Relaxed structures: Fm-3m Al(111) on P63/mmc WSe2(0001)

4 cells of Al(111) on 3 of WSe2(0001), with [1-10] along [1-100]; the film is strained by +1.6% and +1.6% in the plane and −1.1% along its normal. The learned potential PET-MAD placed the film on the substrate, for up to three pairs of terminations. DFT then relaxed up to 6 Å on each side of the interface, with the rest of the substrate held and the rest of the film rigid, and the same atoms of each slab alone.

The interface (Al24Se24W12), relaxed in r2SCAN+rVV10:
60
Lattice="0 5.7146 0 -4.949 -2.8573 0 0 0 51.2" pbc="T T F"
Se -4.942 0.946 6.864
Se -1.643 0.946 6.864
Se -3.293 3.803 6.864
W -4.945 -0.959 8.527
W -3.296 1.898 8.527
W -1.646 4.755 8.527
Se -4.945 0.945 10.188
Se -1.646 0.945 10.188
Se -3.295 3.802 10.188
Se -1.65 -0.952 13.504
Se -3.299 1.905 13.504
Se 0 1.905 13.504
W -3.299 -1.905 15.17
W -1.65 0.952 15.17
W 0 3.81 15.17
Se -1.65 -0.952 16.836
Se -3.299 1.905 16.836
Se 0 1.905 16.836
Se -3.299 -1.905 20.045
Se -1.65 0.952 20.045
Se 0 3.81 20.045
W -1.65 -0.952 21.711
W -3.299 1.905 21.711
W 0 1.905 21.711
Se -3.299 -1.905 23.378
Se -1.65 0.952 23.378
Se 0 3.81 23.378
Se -1.653 -0.931 26.549
Se -3.302 1.927 26.549
Se -0.002 1.927 26.549
W -3.303 -1.883 28.214
W -1.652 0.974 28.213
W -0.003 3.831 28.214
Se -1.655 -0.93 29.883
Se -3.3 1.925 29.882
Se -0.004 1.928 29.883
Al -2.564 -1.336 33.165
Al -0.081 0.088 33.187
Al -2.557 1.519 33.155
Al -0.086 2.951 33.169
Al -4.21 -1.337 35.479
Al -1.736 0.088 35.482
Al -4.206 1.517 35.48
Al -1.736 2.947 35.481
Al -3.383 0.093 37.77
Al -0.909 1.522 37.77
Al -3.383 2.95 37.77
Al -0.909 4.379 37.77
Al -2.558 -1.336 40.041
Al -0.084 0.093 40.041
Al -2.558 1.522 40.041
Al -0.084 2.95 40.041
Al -4.207 -1.337 42.31
Al -1.732 0.092 42.31
Al -4.207 1.521 42.31
Al -1.732 2.949 42.31
Al -3.386 0.097 44.607
Al -0.912 1.525 44.607
Al -3.386 2.954 44.607
Al -0.912 4.383 44.607

The strained slab of Fm-3m Al(111) alone (Al24), relaxed in r2SCAN+rVV10:
24
Lattice="0 5.7146 0 -4.949 -2.8573 0 0 0 25.6" pbc="T T F"
Al -2.55 -1.341 7.099
Al -0.076 0.087 7.099
Al -2.55 1.516 7.099
Al -0.076 2.945 7.099
Al -4.201 -1.334 9.395
Al -1.727 0.094 9.395
Al -4.201 1.523 9.395
Al -1.727 2.952 9.395
Al -3.381 0.098 11.664
Al -0.906 1.527 11.664
Al -3.381 2.955 11.664
Al -0.906 4.384 11.664
Al -2.556 -1.331 13.935
Al -0.082 0.098 13.935
Al -2.556 1.527 13.935
Al -0.082 2.955 13.935
Al -4.205 -1.332 16.204
Al -1.73 0.097 16.204
Al -4.205 1.526 16.204
Al -1.73 2.954 16.204
Al -3.384 0.101 18.501
Al -0.909 1.53 18.501
Al -3.384 2.959 18.501
Al -0.909 4.387 18.501
